Relaxed structures: I4/mmm Gd2BiO2(101) on P63/mmc InSe(0001)

2 cells of Gd2BiO2(101) on 4 of InSe(0001), with [010] along [11-20]; the film is strained by +3.7% and −0.8% in the plane and −0.9% along its normal. The learned potential PET-MAD placed the film on the substrate, for up to three pairs of terminations. DFT then relaxed up to 6 Å on each side of the interface, with the rest of the substrate held and the rest of the film rigid, and the same atoms of each slab alone.

The interface (8 Bi, 16 Gd, 24 In, 16 O and 24 Se atoms), relaxed in r2SCAN+rVV10:
88
Lattice="4.0256 0 0 0 13.9452 0 0 0 51.2" pbc="T T F"
Se 0.006 2.33 6.811
Se 2.019 5.816 6.811
Se 0.006 9.303 6.811
Se 2.019 12.789 6.811
In 2.019 1.17 8.08
In 0.006 4.656 8.08
In 2.019 8.142 8.08
In 0.006 11.629 8.08
In 2.013 1.162 10.878
In 0 4.648 10.878
In 2.013 8.135 10.878
In 0 11.621 10.878
Se 0 2.324 12.146
Se 2.013 5.81 12.146
Se 0 9.297 12.146
Se 2.013 12.783 12.146
Se 2.013 1.162 15.275
Se 0 4.648 15.275
Se 2.013 8.135 15.275
Se 0 11.621 15.275
In 0 2.324 16.542
In 2.013 5.81 16.542
In 0 9.297 16.542
In 2.013 12.783 16.542
In 0 2.324 19.334
In 2.013 5.81 19.334
In 0 9.297 19.334
In 2.013 12.783 19.334
Se 2.013 1.162 20.601
Se 0 4.648 20.601
Se 2.013 8.135 20.601
Se 0 11.621 20.601
Se 0 2.324 23.73
Se 2.013 5.81 23.73
Se 0 9.297 23.73
Se 2.013 12.783 23.73
In 2.019 1.154 24.961
In 4.025 4.656 25.013
In 2.006 8.128 24.959
In 0.001 11.63 25.017
In 2.142 1.023 27.716
In 1.901 7.998 27.715
In 3.98 4.655 27.82
In 0.064 11.623 27.824
Se 0.149 2.244 28.951
Se 3.891 9.212 28.957
Se 1.964 5.796 29.153
Se 2.079 12.765 29.157
O 2.955 3.867 31.495
O 0.989 10.86 31.491
Gd 3.001 9.935 31.85
Gd 0.944 2.945 31.862
Gd 2.957 5.542 32.979
Gd 0.987 12.523 32.985
O 0.946 4.575 33.276
O 2.998 11.552 33.277
Bi 0.962 8.195 33.947
Bi 2.982 1.222 33.964
O 2.968 4.996 35.114
O 0.976 11.967 35.117
Gd 0.955 3.98 35.471
Gd 2.989 10.952 35.471
Gd 2.979 6.671 36.616
Gd 0.966 13.644 36.616
O 0.965 5.69 36.931
O 2.978 12.662 36.931
Bi 2.973 2.434 37.861
Bi 0.961 9.407 37.861
O 2.978 6.148 38.786
O 0.965 13.121 38.786
Gd 0.964 5.167 39.101
Gd 2.977 12.14 39.101
Gd 0.963 0.825 40.259
Gd 2.975 7.797 40.259
O 0.965 6.807 40.566
O 2.977 13.78 40.566
Bi 2.974 3.484 41.502
Bi 0.961 10.457 41.502
O 0.963 0.295 42.412
O 2.976 7.268 42.412
Gd 0.962 6.264 42.737
Gd 2.975 13.237 42.737
Gd 0.963 1.657 44.068
Gd 2.976 8.63 44.068
O 2.977 0.766 44.316
O 0.964 7.739 44.316
Bi 2.973 4.284 44.467
Bi 0.96 11.256 44.467

The strained slab of I4/mmm Gd2BiO2(101) alone (8 Bi, 16 Gd and 16 O atoms), relaxed in r2SCAN+rVV10:
40
Lattice="4.0256 0 0 0 13.9452 0 0 0 26.88" pbc="T T F"
O 2.974 3.875 6.88
O 0.961 10.848 6.88
Gd 0.961 2.953 7.322
Gd 2.974 9.926 7.321
Gd 2.974 5.516 8.465
Gd 0.961 12.489 8.466
O 0.961 4.521 8.749
O 2.974 11.494 8.749
Bi 2.974 1.162 9.293
Bi 0.961 8.135 9.292
O 2.974 4.968 10.592
O 0.961 11.94 10.592
Gd 0.961 3.951 10.967
Gd 2.974 10.924 10.967
Gd 2.975 6.673 12.078
Gd 0.962 13.646 12.078
O 0.961 5.692 12.393
O 2.974 12.664 12.393
Bi 2.969 2.436 13.323
Bi 0.956 9.409 13.323
O 2.974 6.15 14.248
O 0.961 13.122 14.248
Gd 0.96 5.169 14.563
Gd 2.973 12.142 14.563
Gd 0.959 0.826 15.721
Gd 2.971 7.799 15.721
O 0.96 6.809 16.028
O 2.973 13.782 16.028
Bi 2.97 3.486 16.964
Bi 0.957 10.459 16.964
O 0.959 0.297 17.875
O 2.972 7.27 17.875
Gd 0.958 6.266 18.199
Gd 2.971 13.239 18.199
Gd 0.959 1.659 19.53
Gd 2.972 8.631 19.53
O 2.973 0.768 19.778
O 0.96 7.74 19.778
Bi 2.969 4.286 19.929
Bi 0.956 11.258 19.929

The interface (8 Bi, 16 Gd, 24 In, 16 O and 24 Se atoms), relaxed in r2SCAN+rVV10:
88
Lattice="4.0256 0 0 0 13.9452 0 0 0 51.2" pbc="T T F"
Se 0.006 2.33 6.632
Se 2.019 5.816 6.632
Se 0.006 9.303 6.632
Se 2.019 12.789 6.632
In 2.019 1.17 7.902
In 0.006 4.656 7.902
In 2.019 8.142 7.902
In 0.006 11.629 7.902
In 2.013 1.162 10.7
In 0 4.648 10.7
In 2.013 8.135 10.7
In 0 11.621 10.7
Se 0 2.324 11.967
Se 2.013 5.81 11.967
Se 0 9.297 11.967
Se 2.013 12.783 11.967
Se 2.013 1.162 15.096
Se 0 4.648 15.096
Se 2.013 8.135 15.096
Se 0 11.621 15.096
In 0 2.324 16.364
In 2.013 5.81 16.364
In 0 9.297 16.364
In 2.013 12.783 16.364
In 0 2.324 19.155
In 2.013 5.81 19.155
In 0 9.297 19.155
In 2.013 12.783 19.155
Se 2.013 1.162 20.422
Se 0 4.648 20.422
Se 2.013 8.135 20.422
Se 0 11.621 20.422
Se 0 2.324 23.551
Se 2.013 5.81 23.551
Se 0 9.297 23.551
Se 2.013 12.783 23.551
In 2.018 1.162 24.793
In 0.004 4.652 24.831
In 2.006 8.132 24.793
In 4.019 11.625 24.828
In 1.984 1.125 27.561
In 0.287 4.664 27.622
In 2.076 8.103 27.561
In 3.773 11.634 27.624
Se 3.998 2.312 28.911
Se 2.324 5.837 28.919
Se 0.059 9.287 28.919
Se 1.733 12.802 28.918
Gd 1.069 0.823 31.445
Gd 2.934 7.787 31.437
O 0.915 6.895 31.548
O 3.087 13.876 31.55
Bi 2.992 3.326 33.07
Bi 1.008 10.297 33.065
O 2.96 6.965 33.437
O 1.042 13.934 33.438
Gd 0.946 5.943 33.566
Gd 3.056 12.913 33.564
Gd 1.013 1.442 35.105
Gd 2.987 8.417 35.105
O 3.027 0.348 35.34
O 0.973 7.322 35.341
Bi 3 4.087 36.276
Bi 1 11.059 36.268
O 0.994 0.751 37.2
O 3.007 7.723 37.2
Gd 0.993 6.743 37.514
Gd 3.006 13.715 37.514
Gd 0.995 2.338 38.728
Gd 3.008 9.31 38.728
O 3.007 1.356 39.042
O 0.994 8.329 39.042
Bi 3.002 5.073 39.972
Bi 0.99 12.045 39.972
O 0.994 1.782 40.895
O 3.007 8.754 40.895
Gd 3.006 0.694 41.094
Gd 0.993 7.666 41.094
Gd 0.994 3.206 42.582
Gd 3.007 10.179 42.582
O 3.007 2.22 42.724
O 0.995 9.192 42.724
Bi 2.999 5.825 43.278
Bi 0.987 12.797 43.278
Gd 3.008 1.318 44.594
Gd 0.995 8.291 44.594
O 0.994 2.199 44.655
O 3.007 9.171 44.655

The strained slab of I4/mmm Gd2BiO2(101) alone (8 Bi, 16 Gd and 16 O atoms), relaxed in r2SCAN+rVV10:
40
Lattice="4.0256 0 0 0 13.9452 0 0 0 26.88" pbc="T T F"
Gd 0.988 0.79 6.85
O 0.988 6.824 6.826
O 3.001 13.799 6.825
Gd 3.001 7.76 6.85
Bi 3.001 3.236 8.143
Bi 0.988 10.208 8.141
O 3.001 6.895 8.779
O 0.988 13.867 8.778
Gd 0.988 5.866 8.904
Gd 3.001 12.839 8.903
Gd 0.988 1.463 10.412
Gd 3.001 8.437 10.412
O 3.001 0.352 10.629
O 0.988 7.326 10.629
Bi 3.001 4.129 11.794
Bi 0.988 11.102 11.795
O 0.988 0.757 12.499
O 3.001 7.729 12.499
Gd 0.988 6.748 12.814
Gd 3 13.721 12.814
Gd 0.99 2.343 14.027
Gd 3.002 9.316 14.027
O 3.002 1.362 14.342
O 0.989 8.335 14.342
Bi 2.997 5.079 15.271
Bi 0.984 12.051 15.271
O 0.988 1.788 16.195
O 3.001 8.76 16.195
Gd 3 0.7 16.393
Gd 0.987 7.672 16.393
Gd 0.989 3.212 17.881
Gd 3.002 10.185 17.881
O 3.002 2.225 18.023
O 0.989 9.198 18.023
Bi 2.994 5.831 18.578
Bi 0.981 12.803 18.578
Gd 3.003 1.324 19.893
Gd 0.99 8.297 19.893
O 0.988 2.204 19.955
O 3.001 9.177 19.955

The interface (8 Bi, 16 Gd, 24 In, 16 O and 24 Se atoms), relaxed in r2SCAN+rVV10:
88
Lattice="4.0256 0 0 0 13.9452 0 0 0 51.2" pbc="T T F"
Se 0.006 2.33 6.536
Se 2.019 5.816 6.536
Se 0.006 9.303 6.536
Se 2.019 12.789 6.536
In 2.019 1.17 7.806
In 0.006 4.656 7.806
In 2.019 8.142 7.806
In 0.006 11.629 7.806
In 2.013 1.162 10.603
In 0 4.648 10.603
In 2.013 8.135 10.603
In 0 11.621 10.603
Se 0 2.324 11.871
Se 2.013 5.81 11.871
Se 0 9.297 11.871
Se 2.013 12.783 11.871
Se 2.013 1.162 15
Se 0 4.648 15
Se 2.013 8.135 15
Se 0 11.621 15
In 0 2.324 16.268
In 2.013 5.81 16.268
In 0 9.297 16.268
In 2.013 12.783 16.268
In 0 2.324 19.059
In 2.013 5.81 19.059
In 0 9.297 19.059
In 2.013 12.783 19.059
Se 2.013 1.162 20.326
Se 0 4.648 20.326
Se 2.013 8.135 20.326
Se 0 11.621 20.326
Se 0 2.324 23.455
Se 2.013 5.81 23.455
Se 0 9.297 23.455
Se 2.013 12.783 23.455
In 2.022 1.163 24.724
In 0.004 4.651 24.713
In 2.004 8.136 24.724
In 4.021 11.624 24.714
In 2.073 1.113 27.523
In 0.047 4.64 27.485
In 1.958 8.086 27.524
In 3.984 11.614 27.487
Se 0.087 2.319 28.785
Se 2.055 5.77 28.791
Se 3.944 9.29 28.786
Se 1.976 12.744 28.794
Bi 3.058 0.062 31.778
O 3.009 3.646 31.8
Bi 1.022 7.036 31.78
O 1.072 10.62 31.797
Gd 3.085 9.712 31.949
Gd 0.996 2.736 31.952
Gd 3.023 5.036 33.496
Gd 1.058 12.01 33.495
O 1.012 3.959 33.775
O 3.07 10.933 33.774
Bi 3.063 0.778 34.713
Bi 1.019 7.751 34.715
O 3.036 4.422 35.68
O 1.045 11.395 35.679
Gd 1.023 3.4 35.928
Gd 3.058 10.374 35.926
Gd 3.048 6.037 37.195
Gd 1.035 13.01 37.195
O 1.034 5.056 37.51
O 3.047 12.028 37.51
Bi 3.042 1.8 38.44
Bi 1.03 8.773 38.44
O 3.047 5.514 39.365
O 1.034 12.487 39.365
Gd 1.033 4.533 39.681
Gd 3.046 11.506 39.681
Gd 1.034 0.257 40.741
Gd 3.047 7.23 40.741
O 1.032 6.241 41.134
O 3.045 13.214 41.134
Bi 3.033 3.044 42.334
Bi 1.02 10.017 42.334
O 3.044 6.68 42.966
O 1.031 13.653 42.966
Gd 1.032 5.73 43.234
Gd 3.045 12.703 43.234
Gd 1.035 1.262 44.362
Gd 3.048 8.235 44.362
O 3.045 0.384 44.794
O 1.032 7.357 44.794

The strained slab of I4/mmm Gd2BiO2(101) alone (8 Bi, 16 Gd and 16 O atoms), relaxed in r2SCAN+rVV10:
40
Lattice="4.0256 0 0 0 13.9452 0 0 0 26.88" pbc="T T F"
Bi 1.038 6.89 6.826
Bi 3.051 13.863 6.826
O 3.052 3.487 7.015
O 1.039 10.46 7.015
Gd 1.039 2.578 7.241
Gd 3.052 9.551 7.241
Gd 3.053 4.957 8.641
Gd 1.04 11.929 8.641
O 1.04 3.901 8.965
O 3.053 10.874 8.965
Bi 3.055 0.706 9.748
Bi 1.042 7.678 9.748
O 3.053 4.379 10.84
O 1.041 11.352 10.84
Gd 1.041 3.356 11.109
Gd 3.053 10.329 11.109
Gd 3.055 6.021 12.328
Gd 1.042 12.994 12.328
O 1.041 5.04 12.643
O 3.054 12.012 12.643
Bi 3.049 1.784 13.572
Bi 1.036 8.756 13.572
O 3.053 5.498 14.498
O 1.04 12.47 14.498
Gd 1.04 4.517 14.813
Gd 3.053 11.489 14.813
Gd 1.04 0.241 15.874
Gd 3.053 7.214 15.874
O 1.039 6.225 16.267
O 3.052 13.197 16.267
Bi 3.039 3.028 17.467
Bi 1.027 10 17.467
O 3.051 6.664 18.099
O 1.038 13.636 18.099
Gd 1.038 5.714 18.367
Gd 3.051 12.687 18.367
Gd 1.041 1.246 19.494
Gd 3.054 8.219 19.494
O 3.052 0.368 19.927
O 1.039 7.341 19.927
